Relaxed structures from a DFT study of an O dangling bond (backed by one Al) near the interface of amorphous Al2O3 on monolayer WSe2

They can include metastable forms and reference structures, such as a clean host or a free molecule. Learned potentials proposed many of the starting structures, and made any amorphous part.

A periodic cell (Al128H15O200Se64W32, net moment 1 μB), relaxed in HSE06+D3(BJ):
439
Lattice="13.1978 11.4296 0 -13.1978 11.4296 0 0 0 19.3007" pbc="T T T"
Se 0.526 0.575 1.639
Se 2.158 3.428 1.628
Se -6.068 6.278 1.63
Se 0.496 6.281 1.642
Se 3.811 6.268 1.597
Se 7.118 6.274 1.601
Se -7.725 9.145 1.61
Se -4.424 9.149 1.635
Se 2.157 9.139 1.613
Se 5.465 9.149 1.596
Se -1.139 9.15 1.639
Se 8.767 9.161 1.6
Se -9.377 12.003 1.618
Se -6.073 12.001 1.634
Se 0.523 11.989 1.645
Se 3.819 12.005 1.617
Se 7.125 12.019 1.629
Se 10.419 12.03 1.645
Se -7.73 14.846 1.626
Se -4.435 14.845 1.65
Se 2.166 14.854 1.623
Se 5.476 14.855 1.635
Se -2.776 17.714 1.635
Se 0.51 17.707 1.617
Se 3.823 17.7 1.601
Se -1.13 20.592 1.607
Se 2.166 20.571 1.605
Se -1.152 3.473 1.706
Se -2.785 6.306 1.685
Se -2.778 12.006 1.657
Se -1.151 14.878 1.68
Se 8.762 14.875 1.668
W -9.38 8.175 3.249
W 3.821 8.174 3.244
W 7.116 8.188 3.244
W -2.793 2.492 3.32
W 0.524 2.484 3.302
W -4.438 5.343 3.319
W 2.169 5.333 3.275
W 5.465 5.333 3.263
W -1.134 5.359 3.337
W -6.085 8.19 3.273
W -2.783 8.21 3.309
W 0.515 8.188 3.281
W -11.021 11.045 3.269
W -7.732 11.048 3.275
W -4.437 11.048 3.299
W -1.122 11.049 3.301
W 2.182 11.044 3.273
W 5.47 11.049 3.267
W 8.765 11.049 3.279
W 12.074 11.052 3.282
W -9.387 13.906 3.28
W -6.084 13.903 3.295
W -2.789 13.914 3.312
W 0.525 13.91 3.291
W 3.815 13.906 3.28
W 7.118 13.91 3.305
W -4.441 16.764 3.279
W -1.127 16.776 3.3
W 2.169 16.763 3.266
W 5.465 16.765 3.278
W -2.783 19.637 3.256
W 0.512 19.615 3.257
Se 0.537 0.568 4.918
Se 2.177 3.439 4.945
Se -6.101 6.299 4.943
Se 3.824 6.283 4.916
Se 7.108 6.296 4.914
Se -7.752 9.134 4.911
Se -4.453 9.138 4.938
Se -1.118 9.149 4.95
Se 2.191 9.124 4.905
Se 5.46 9.129 4.895
Se 8.757 9.128 4.903
Se -9.379 12.001 4.931
Se -6.093 11.999 4.943
Se -2.781 12.005 4.948
Se 0.546 12.006 4.922
Se 3.828 12 4.93
Se 7.114 11.989 4.935
Se 10.417 11.997 4.937
Se -7.74 14.867 4.933
Se 2.174 14.87 4.937
Se 5.455 14.864 4.942
Se -2.79 17.742 4.918
Se 0.529 17.719 4.929
Se 3.812 17.713 4.92
Se -1.132 20.57 4.915
Se 2.174 20.552 4.897
Se -1.125 3.434 4.972
Se -2.79 6.316 4.969
Se 0.54 6.291 4.952
Se -4.444 14.871 4.955
Se -1.123 14.869 4.955
Se 8.754 14.866 4.977
H 1.473 8.121 7.128
H -11.463 11.194 7.148
H 1.726 11.188 7.121
H 1.454 19.593 7.157
H -3.637 6.284 7.462
H -3.642 17.689 7.463
H 7.458 8.565 7.732
O -0.847 12.08 7.687
O 12.353 12.074 7.699
H -5.739 8.552 7.758
O -6.218 9.392 7.813
O 6.977 9.403 7.792
O -3.477 10.312 7.773
O 9.719 10.306 7.77
O -11.695 10.554 7.828
O 1.497 10.56 7.813
O 1.418 2.233 7.921
O 1.416 13.678 7.905
O -3.725 5.475 7.963
O 1.359 7.677 7.977
O -3.727 16.885 7.972
O 1.351 19.109 7.986
O 4.248 7.539 8.095
Al -2.558 11.869 8.053
Al 10.643 11.859 8.057
O 4.245 18.972 8.102
O -6.308 6.166 8.164
O 6.9 6.162 8.164
O -4.075 12.614 8.24
O 9.128 12.608 8.232
O -1.163 6.088 8.344
O -1.03 9.035 8.347
O -6.563 11.913 8.326
O 6.64 11.928 8.32
O -6.101 14.855 8.346
O 7.097 14.86 8.322
O -1.028 20.459 8.341
O -1.49 3.319 8.37
Al -5.147 10.926 8.392
Al 8.049 10.927 8.382
O -8.889 13.403 8.399
O 4.308 13.405 8.385
O -1.502 14.743 8.373
O -1.168 17.509 8.364
Al -0.208 2.223 8.469
O 4.421 4.772 8.523
Al -7.866 8.972 8.494
Al 5.33 8.972 8.479
Al -0.21 13.658 8.454
O 4.417 16.195 8.517
O -8.955 10.341 8.614
O 4.244 10.345 8.588
Al -0.178 10.631 8.608
Al -0.174 22.053 8.618
Al -0.298 7.454 8.719
Al -7.799 14.764 8.713
Al 5.401 14.761 8.701
Al -0.305 18.877 8.734
Al -2.25 4.808 8.847
Al -5.238 4.998 8.831
Al 5.389 6.343 8.897
Al -2.257 16.229 8.87
Al -5.238 16.424 8.854
Al 5.382 17.774 8.902
Al 2.76 7.366 9.024
Al 10.598 9.484 9.046
Al -8.125 11.883 8.994
Al 5.072 11.884 8.976
Al 2.756 18.805 9.028
Al -2.601 9.493 9.057
Al -10.561 13.481 9.076
Al 2.634 13.484 9.058
Al -4.91 13.809 9.139
Al 8.284 13.809 9.115
Al -10.726 10.319 9.385
Al 2.473 10.324 9.36
O -3.863 3.744 9.552
O -1.817 11.074 9.645
O -3.862 15.17 9.588
O 11.375 11.06 9.652
O 2.329 5.889 9.841
O -7.275 8.048 9.833
O 5.935 8.06 9.816
O 2.31 17.322 9.827
O -3.389 8.251 9.901
O -3.375 19.683 9.911
O 0.752 10.141 10.033
O -10.466 11.949 10.017
O 2.736 11.953 9.998
O 0.749 21.55 10.042
O -4.79 10.514 10.118
O 8.393 10.51 10.111
O -0.029 1.765 10.233
Al 3.633 4.651 10.188
O 2.91 8.717 10.189
O -0.019 13.201 10.217
Al 3.608 16.087 10.163
O 2.908 20.135 10.213
O 2.484 3.233 10.412
O 2.488 14.662 10.4
O 0.14 7.461 10.468
O 5.313 14.83 10.519
O -7.918 14.851 10.527
O 0.119 18.887 10.489
O 4.941 5.949 10.648
O 7.757 13.193 10.645
O 4.914 17.359 10.641
O -5.584 5.055 10.667
O -2.534 5.545 10.664
O -8.077 12.088 10.733
O 5.124 12.082 10.717
O -5.449 13.184 10.658
O -5.589 16.487 10.682
O -2.535 16.968 10.687
Al 1.029 6.004 11.107
Al -4.618 9.005 11.142
Al 8.558 8.992 11.126
Al -1.215 12.195 11.145
Al 1.033 17.442 11.113
Al -3.948 4.48 11.247
Al 11.977 12.179 11.164
O 0.076 4.485 11.255
Al -2.469 7.293 11.295
Al -3.968 15.901 11.295
O 0.083 15.925 11.262
Al -2.479 18.718 11.316
Al 0.008 9.246 11.377
Al 8.582 11.744 11.444
Al 0.003 20.678 11.403
Al 0.928 2.828 11.49
Al -7.413 7.721 11.512
Al 5.764 7.681 11.486
Al -4.616 11.746 11.457
Al 6.16 13.271 11.532
Al 0.925 14.258 11.489
Al 3.549 12.071 11.643
Al -7.04 13.27 11.565
Al -7.156 16.184 11.611
Al 6.031 16.205 11.575
O -1.706 8.895 11.725
Al -9.653 12.062 11.662
O -2.926 12.392 11.651
O 10.261 12.385 11.664
O -1.709 20.31 11.776
O -4.079 7.496 11.992
Al 3.015 8.718 11.975
O 6.924 8.944 12.012
O -6.254 8.971 12.019
O -4.103 18.917 11.978
Al 3.014 20.12 12.004
O -2.744 3.51 12.165
Al -1.453 4.753 12.174
O -0.541 10.877 12.239
O -2.731 14.944 12.197
Al -1.452 16.188 12.171
O -0.517 22.299 12.236
O -9.575 10.381 12.395
O 3.629 10.395 12.378
O 2.04 6.214 12.467
O 1.341 8.899 12.534
O -4.085 10.139 12.499
O 9.09 10.114 12.497
O 7.086 11.878 12.548
O -11.3 12.464 12.536
O 1.91 12.47 12.522
O 2.07 17.661 12.458
O -0.626 1.87 12.648
O -6.733 6.4 12.621
O 6.44 6.394 12.637
O -8.785 7.83 12.63
O 4.39 7.833 12.604
O -6.119 11.854 12.563
O -0.591 13.323 12.628
O -6.582 14.721 12.642
O 6.631 14.742 12.628
O 1.335 20.309 12.556
O -1.496 6.506 12.656
O -1.54 17.925 12.701
O -8.864 13.331 12.791
O 4.349 13.348 12.771
O 1.817 3.477 13.046
O 4.534 4.799 13.015
O 1.843 14.92 13.032
O 4.56 16.227 13.013
O -4.442 5.148 13.115
Al 10.829 9.998 13.118
Al -2.327 10.06 13.078
O -4.452 16.581 13.114
Al -5.104 18.211 13.14
Al -5.079 6.792 13.158
Al -2.595 13.371 13.216
Al 10.62 13.385 13.218
Al 0.353 0.534 13.463
Al 0.36 11.978 13.453
Al -5.801 9.733 13.598
Al 7.397 9.704 13.58
Al 2.659 5.123 13.691
O -4.428 13.645 13.739
Al 2.689 16.569 13.687
O -0.953 4.305 13.819
Al 4.99 6.512 13.774
O 8.759 13.662 13.774
O -0.911 15.779 13.822
Al 5.04 17.928 13.791
Al -10.416 13.424 13.868
Al 2.787 13.427 13.858
Al -7.936 14.681 13.905
Al 5.24 14.673 13.895
Al 7.976 15.225 13.862
Al -9.218 10.418 14.121
Al 3.988 10.419 14.101
O 10.84 11.518 14.058
O -2.351 11.567 14.06
Al -5.672 12.492 14.121
Al 7.536 12.465 14.123
Al -5.05 15.265 14.094
Al -1.364 7.128 14.277
O -5.279 8.094 14.337
O 7.931 8.076 14.338
Al 1.22 9.019 14.271
Al 0.546 15.017 14.34
Al -1.383 18.505 14.332
Al 1.208 20.425 14.292
Al 0.511 3.572 14.351
O -2.187 8.751 14.375
O -2.231 20.112 14.428
O -7.581 10.018 14.601
O 5.623 10.019 14.58
O 0.538 10.598 14.678
O 0.523 22.005 14.696
O 0.971 1.891 14.839
O 3.565 6.23 14.804
O -10.284 9.139 14.828
O 2.92 9.152 14.818
O -5.239 10.947 14.804
O 7.963 10.914 14.784
O -9.835 11.926 14.847
O 3.388 11.932 14.828
O 1.004 13.336 14.824
O -6.618 15.764 14.846
O 6.594 15.771 14.835
O 3.611 17.658 14.814
O 3.699 3.238 14.925
O 0.243 7.701 14.921
O -7.022 13.278 14.941
O 6.18 13.277 14.909
O 3.711 14.664 14.923
O 0.224 19.103 14.947
O -2.18 2.344 14.974
O 1.435 4.927 15.013
O -2.152 13.798 14.954
O 1.47 16.363 15.009
Al -1.949 4.094 15.311
Al -1.913 15.51 15.277
O -2.059 5.99 15.446
O -7.304 6.98 15.429
O 5.811 7.064 15.395
O -2.095 17.351 15.548
O -3.892 15.585 15.638
Al 10.686 12.105 15.73
Al -2.515 12.172 15.748
O -3.73 4.219 15.914
Al 7.533 7.7 16.041
Al -5.583 7.704 16.075
Al -2.598 9.03 16.112
O -0.36 3.641 16.235
O -0.336 15.076 16.229
Al -2.606 20.374 16.175
Al 4.399 6.493 16.304
Al 4.449 17.906 16.322
Al -7.368 10.217 16.375
Al 5.817 10.216 16.352
O 9.026 12.664 16.425
O -4.194 12.771 16.44
O -3.734 7.77 16.508
O 9.959 10.489 16.55
O -3.227 10.571 16.543
Al 0.248 10.63 16.501
Al -4.906 11.04 16.544
Al 8.283 10.962 16.53
O -0.884 12.019 16.525
O 12.29 11.979 16.536
Al -6.597 16.152 16.539
Al 6.683 16.186 16.526
Al -3.658 17.327 16.55
Al 0.248 22.042 16.519
Al 0.323 1.885 16.627
Al -3.488 5.992 16.643
Al -10.111 9.012 16.64
Al 3.072 9.019 16.633
Al -9.932 12.003 16.614
Al 3.282 12 16.594
Al 0.375 13.326 16.616
O -3.753 19.111 16.588
Al 3.648 3.529 16.679
Al 0.92 4.86 16.685
Al 0.223 7.865 16.74
Al -7.054 13.259 16.709
Al 6.142 13.252 16.679
Al 3.686 14.958 16.678
Al 0.959 16.284 16.684
O -5.491 17.472 16.743
O -5.37 6.036 16.844
O -5.978 9.273 16.814
O 7.211 9.27 16.8
Al 0.246 19.275 16.773
O -1 9.139 16.865
O -9.074 10.441 16.934
O 4.126 10.435 16.923
O -1 20.521 16.906
O 4.851 4.86 16.962
O 1.385 9.223 16.968
O 1.585 11.964 17.024
Al 9.033 14.297 17.005
O 4.907 16.27 16.966
O 1.396 20.647 16.978
O -6.554 11.645 17.099
O 6.645 11.636 17.061
O -11.637 11.974 17.052
O 4.392 13.349 17.13
O -8.822 13.359 17.142
Al -4.141 14.446 17.11
O 7.215 14.588 17.23
O 2.07 3.695 17.337
O 3.754 7.652 17.338
O -6.01 14.616 17.286
O 2.099 15.1 17.319
O 3.805 19.087 17.332
O 0.41 6.323 17.428
O 0.514 17.746 17.443
O -3.47 16.181 17.916
O -2.641 5.541 18.115
O -2.774 13.914 18.142
O -2.913 2.921 18.223
H -1.733 5.853 18.156
O -0.314 2.193 18.389
H -1.296 2.416 18.371
H -2.726 3.877 18.377
O -0.163 13.621 18.396
H -1.158 13.765 18.398
H -3.281 16.369 18.836
H 0.133 2.857 18.922
H 0.27 14.32 18.894

A periodic cell (Al128H15O200Se64W32, charge -1), relaxed in HSE06+D3(BJ):
439
Lattice="13.1978 11.4296 0 -13.1978 11.4296 0 0 0 19.3007" pbc="T T T"
Se 0.537 0.568 1.623
Se 2.167 3.42 1.613
Se -6.055 6.271 1.615
Se 0.505 6.271 1.627
Se 3.816 6.261 1.577
Se 7.125 6.267 1.571
Se -7.714 9.135 1.593
Se -4.412 9.139 1.616
Se -1.128 9.139 1.618
Se 2.164 9.132 1.591
Se 5.472 9.143 1.572
Se 8.777 9.153 1.574
Se -9.368 11.994 1.6
Se -6.063 11.989 1.609
Se -2.766 11.995 1.626
Se 0.53 11.988 1.602
Se 3.828 11.999 1.594
Se 7.135 12.013 1.609
Se 10.431 12.024 1.626
Se -7.723 14.838 1.601
Se -4.422 14.834 1.614
Se 2.182 14.847 1.6
Se 5.489 14.848 1.618
Se -1.137 14.86 1.624
Se -2.765 17.702 1.595
Se 0.524 17.696 1.59
Se 3.837 17.692 1.582
Se -1.116 20.583 1.584
Se 2.179 20.563 1.587
Se -1.141 3.466 1.695
Se -2.773 6.297 1.672
Se 8.774 14.868 1.654
W 5.475 5.325 3.237
W -9.369 8.166 3.233
W 3.829 8.168 3.222
W 7.125 8.178 3.217
W 2.185 11.04 3.247
W 5.479 11.041 3.244
W -4.43 16.755 3.242
W 2.181 16.754 3.243
W -2.772 19.623 3.226
W 0.522 19.605 3.234
W -2.782 2.483 3.306
W 0.535 2.475 3.288
W -4.427 5.335 3.306
W 2.179 5.325 3.26
W -1.122 5.352 3.325
W -6.073 8.183 3.257
W -2.772 8.203 3.292
W 0.525 8.181 3.263
W -11.01 11.036 3.253
W -7.721 11.04 3.255
W -4.424 11.042 3.275
W -1.108 11.044 3.272
W 8.775 11.04 3.257
W 12.084 11.042 3.263
W -9.375 13.898 3.261
W -6.073 13.894 3.264
W -2.771 13.907 3.277
W 0.53 13.902 3.254
W 3.826 13.898 3.259
W 7.128 13.901 3.288
W -1.12 16.758 3.263
W 5.476 16.758 3.262
Se 0.546 0.555 4.903
Se 2.19 3.43 4.929
Se -6.091 6.292 4.928
Se 0.553 6.287 4.938
Se 3.838 6.277 4.895
Se 7.123 6.286 4.884
Se -7.74 9.127 4.894
Se -4.439 9.136 4.921
Se -1.106 9.149 4.929
Se 2.2 9.123 4.884
Se 5.471 9.12 4.87
Se 8.77 9.114 4.876
Se -9.367 11.993 4.913
Se -6.079 11.995 4.92
Se -2.766 12.002 4.919
Se 0.552 12.004 4.896
Se 3.834 11.991 4.906
Se 7.124 11.978 4.915
Se 10.426 11.984 4.919
Se -7.723 14.859 4.908
Se -4.43 14.864 4.918
Se -1.113 14.859 4.923
Se 2.178 14.859 4.91
Se 5.464 14.855 4.924
Se -2.78 17.725 4.885
Se 0.533 17.704 4.9
Se 3.82 17.703 4.902
Se 2.182 20.541 4.88
Se -1.124 20.555 4.891
Se -1.114 3.425 4.959
Se -2.779 6.311 4.956
Se 8.764 14.856 4.963
H 1.726 11.204 7.139
H 1.46 19.566 7.141
H 1.472 8.171 7.155
H -11.445 11.225 7.187
H -3.615 6.297 7.469
H -3.672 17.648 7.459
H -5.728 8.592 7.735
H 7.463 8.584 7.699
O -0.84 12.095 7.706
O 12.355 12.065 7.696
O -6.212 9.427 7.815
O 6.98 9.421 7.758
O -3.459 10.333 7.789
O 9.722 10.301 7.766
O -11.676 10.556 7.84
O 1.499 10.57 7.826
O 1.425 2.184 7.918
O 1.422 13.696 7.92
O -3.707 5.485 7.965
O 1.366 7.694 7.987
O -3.743 16.842 7.965
O 1.356 19.095 7.977
O 6.9 6.133 8.149
O -6.296 6.164 8.147
O 4.257 7.567 8.089
Al 10.647 11.847 8.06
Al -2.547 11.895 8.102
O 4.253 18.985 8.095
O 9.137 12.608 8.226
O -1.147 6.099 8.34
O 6.643 11.936 8.309
O -4.075 12.619 8.276
O 7.112 14.862 8.315
O -1.183 17.509 8.348
O -1.02 20.452 8.339
O -1.465 3.332 8.361
O -1.016 9.051 8.351
Al -5.126 10.941 8.424
Al 8.049 10.931 8.372
O -6.537 11.944 8.393
O -8.893 13.399 8.429
O 4.314 13.417 8.384
O -1.506 14.736 8.398
O -6.146 14.826 8.385
Al -0.203 2.214 8.463
O 4.385 4.815 8.483
Al -7.855 8.984 8.5
Al 5.343 8.992 8.475
Al -0.2 13.668 8.48
O 4.432 16.204 8.511
O -8.934 10.356 8.648
O 4.249 10.36 8.587
Al -0.171 10.645 8.63
Al -0.164 22.046 8.618
Al -0.294 7.468 8.731
Al -7.849 14.798 8.725
Al 5.416 14.769 8.694
Al -0.302 18.865 8.726
Al -5.223 5.002 8.823
Al -2.229 4.817 8.851
Al 5.39 6.353 8.871
Al -2.267 16.226 8.872
Al -5.256 16.386 8.861
Al 5.397 17.783 8.892
Al 2.774 7.376 9.026
Al 10.602 9.473 9.041
Al 5.078 11.897 8.973
Al 2.764 18.802 9.022
Al -2.585 9.51 9.069
Al -8.107 11.901 9.051
Al -10.568 13.472 9.096
Al 2.643 13.497 9.07
Al 8.3 13.814 9.112
Al -4.974 13.764 9.189
Al -10.714 10.315 9.407
Al 2.48 10.335 9.37
O -3.845 3.747 9.546
O 11.377 11.05 9.648
O -3.902 15.134 9.601
O -1.796 11.083 9.669
O 2.312 5.91 9.844
O -7.258 8.04 9.818
O 5.98 8.088 9.799
O 2.33 17.317 9.825
O -3.346 8.256 9.914
O -3.391 19.677 9.894
O -10.447 11.944 10.045
O 2.744 11.963 10.004
O 0.753 21.548 10.047
O 0.759 10.151 10.056
O -4.76 10.513 10.141
O 8.378 10.508 10.102
O -0.038 1.762 10.231
Al 3.619 4.667 10.18
O 2.923 8.729 10.188
O 0.002 13.208 10.24
Al 3.633 16.087 10.165
O 2.909 20.12 10.219
O 2.429 3.251 10.392
O 2.511 14.668 10.416
O 0.115 7.469 10.485
O 5.324 14.842 10.512
O -8.055 14.953 10.508
O 0.133 18.878 10.477
O 4.926 6.017 10.626
O 7.764 13.194 10.635
O 4.933 17.368 10.635
O -5.571 5.057 10.654
O -2.519 5.552 10.671
O 5.13 12.094 10.713
O -5.447 13.129 10.735
O -5.62 16.467 10.677
O -2.547 16.961 10.661
O -8.049 12.071 10.797
Al 1.018 6.015 11.114
Al 8.532 8.984 11.11
Al 1.054 17.443 11.108
Al -3.937 4.486 11.242
Al -4.588 9.001 11.155
Al -1.181 12.21 11.189
Al 11.974 12.17 11.164
O 0.058 4.498 11.258
Al -2.44 7.309 11.311
Al -3.975 15.883 11.293
O 0.11 15.93 11.261
Al -2.5 18.704 11.299
Al 0.009 9.269 11.411
Al 8.578 11.737 11.437
Al -0.004 20.666 11.397
Al 0.907 2.854 11.474
Al -7.405 7.705 11.498
Al 5.746 7.659 11.459
Al -4.57 11.717 11.531
Al 6.17 13.276 11.533
Al 0.949 14.256 11.526
Al -7.202 16.171 11.594
Al 6.047 16.208 11.573
Al -9.654 12.033 11.696
Al 3.56 12.089 11.65
O -2.887 12.374 11.687
O 10.258 12.377 11.658
Al -6.964 13.112 11.742
O -1.691 8.909 11.782
O -1.718 20.294 11.756
O -4.066 7.485 11.986
Al 3.028 8.737 11.972
O 6.911 8.925 12.017
O -6.247 8.963 11.996
O -4.121 18.912 11.959
Al 2.999 20.062 12.019
O -2.739 3.504 12.158
Al -1.461 4.765 12.187
O -2.699 14.943 12.177
Al -1.432 16.178 12.163
O -0.531 22.283 12.233
O -0.523 10.895 12.288
O -9.586 10.34 12.403
O 3.639 10.408 12.378
O 2.026 6.192 12.476
O 1.357 8.891 12.537
O -4.055 10.126 12.503
O 9.081 10.102 12.483
O 7.087 11.886 12.536
O 1.93 12.496 12.526
O 2.098 17.701 12.451
O -0.632 1.854 12.646
O -6.716 6.389 12.611
O 6.418 6.378 12.63
O -8.765 7.815 12.631
O 4.385 7.836 12.603
O -11.298 12.416 12.564
O -6.626 14.706 12.619
O 6.65 14.744 12.619
O 1.316 20.297 12.556
O -1.506 6.512 12.685
O -6.049 11.796 12.712
O -0.557 13.335 12.66
O -1.56 17.914 12.684
O -8.869 13.29 12.821
O 4.372 13.359 12.773
O 1.803 3.448 13.04
O 4.505 4.793 13.008
O 4.576 16.227 13.007
O -4.426 5.138 13.101
Al 10.819 9.983 13.105
Al -2.325 10.107 13.137
O 1.866 14.942 13.053
O -4.475 16.567 13.058
Al -5.124 18.196 13.114
Al -5.065 6.781 13.152
Al -2.61 13.38 13.243
Al 10.624 13.379 13.213
Al 0.346 0.516 13.463
Al 0.394 12.001 13.503
Al -5.856 9.733 13.577
Al 7.39 9.672 13.586
O -4.436 13.673 13.606
Al 2.661 5.103 13.689
Al 2.692 16.587 13.691
O -0.959 4.29 13.821
Al 4.978 6.502 13.771
O 8.771 13.65 13.771
O -0.867 15.792 13.812
Al 5.065 17.921 13.793
Al -10.431 13.394 13.883
Al 2.806 13.436 13.883
Al -7.95 14.649 13.911
Al 5.258 14.677 13.892
Al 7.995 15.217 13.856
Al -5.109 15.255 14.022
Al -9.252 10.387 14.133
Al 4.003 10.41 14.101
O 10.835 11.502 14.05
O -2.405 11.6 14.15
Al 7.545 12.453 14.113
Al 0.506 3.558 14.349
Al -1.392 7.172 14.296
O 7.93 8.044 14.336
O -5.294 8.069 14.323
Al 1.24 9.002 14.276
Al -5.482 12.466 14.345
Al -1.405 18.483 14.318
Al 1.175 20.409 14.29
O -2.2 8.798 14.426
Al 0.573 15.017 14.39
O -2.252 20.09 14.414
O -7.628 9.966 14.62
O 5.638 9.998 14.573
O 0.587 10.587 14.675
O 0.498 21.988 14.701
O 0.956 1.876 14.846
O 3.558 6.222 14.808
O -10.322 9.107 14.832
O 2.943 9.138 14.819
O -5.245 10.781 14.835
O 7.968 10.9 14.771
O 3.43 11.928 14.826
O -6.659 15.761 14.824
O 6.618 15.77 14.826
O 3.634 17.657 14.81
O 3.681 3.22 14.926
O 0.231 7.708 14.922
O -9.858 11.895 14.864
O -7.015 13.253 14.916
O 1.059 13.335 14.851
O 6.202 13.276 14.905
O 3.746 14.664 14.935
O 0.195 19.085 14.943
O -2.177 2.331 14.975
O 1.433 4.908 15.009
O -2.202 13.844 14.965
O 1.495 16.388 15.024
Al -1.95 4.09 15.311
Al -1.867 15.527 15.262
O -2.067 5.997 15.441
O -7.29 6.964 15.435
O 5.81 7.05 15.395
O -4 15.599 15.55
O -2.121 17.327 15.533
Al 10.682 12.086 15.722
O -3.723 4.216 15.905
Al -2.521 12.271 15.909
Al 7.526 7.666 16.045
Al -5.579 7.698 16.061
O -4.566 12.768 16.051
O -0.366 3.634 16.24
Al -2.612 9.117 16.165
O -0.297 15.083 16.191
Al -2.631 20.338 16.165
Al 4.402 6.473 16.306
Al 5.828 10.196 16.346
Al 4.463 17.892 16.325
Al -7.419 10.157 16.392
O 9.035 12.648 16.427
O -3.727 7.812 16.519
O 9.951 10.46 16.538
Al 0.299 10.632 16.495
Al 8.285 10.945 16.52
O -0.824 11.991 16.478
O 12.275 11.963 16.544
Al -6.607 16.116 16.529
Al 6.717 16.185 16.517
Al -3.696 17.258 16.529
Al 0.227 22.025 16.523
Al 0.307 1.869 16.626
Al -3.471 6.021 16.64
Al -10.148 8.979 16.643
Al 3.086 9.002 16.634
Al -4.981 10.953 16.553
Al -9.947 11.979 16.629
Al 3.312 11.989 16.594
O -3.763 19.056 16.579
Al 3.646 3.505 16.681
Al 0.919 4.852 16.681
Al 0.207 7.866 16.741
O -3.269 10.654 16.681
Al -7.046 13.212 16.68
Al 6.162 13.244 16.673
Al 0.373 13.309 16.741
Al 3.731 14.968 16.689
Al 0.982 16.287 16.707
O -5.338 6.038 16.835
O 7.221 9.249 16.792
O -5.517 17.445 16.788
Al 0.212 19.258 16.771
O -6.021 9.225 16.853
O -0.997 9.157 16.886
O 4.147 10.415 16.922
Al -4.191 14.366 16.922
O -1.029 20.503 16.901
O 4.843 4.838 16.96
O 1.397 9.192 16.962
O -9.119 10.405 16.952
O 1.633 11.916 17.028
Al 9.05 14.288 16.991
O 4.957 16.271 16.971
O 1.364 20.625 16.988
O -6.618 11.582 17.125
O 6.654 11.621 17.052
O -11.656 11.958 17.06
O -8.827 13.333 17.134
O 4.418 13.344 17.134
O 7.237 14.58 17.222
O 2.069 3.691 17.343
O 3.77 7.636 17.345
O -6.032 14.586 17.282
O 3.796 19.066 17.33
O 0.395 6.315 17.419
O 2.189 15.208 17.363
O 0.476 17.741 17.453
O -2.842 13.382 17.553
O -3.428 15.993 17.803
H -2.047 13.659 18.034
O -2.623 5.55 18.106
H -1.707 5.844 18.13
O -2.901 2.926 18.214
O -0.324 2.185 18.388
H -1.305 2.419 18.364
H -2.718 3.884 18.362
O -0.057 13.672 18.41
H -3.141 16.099 18.71
H 0.546 14.287 18.825
H 0.129 2.86 18.903
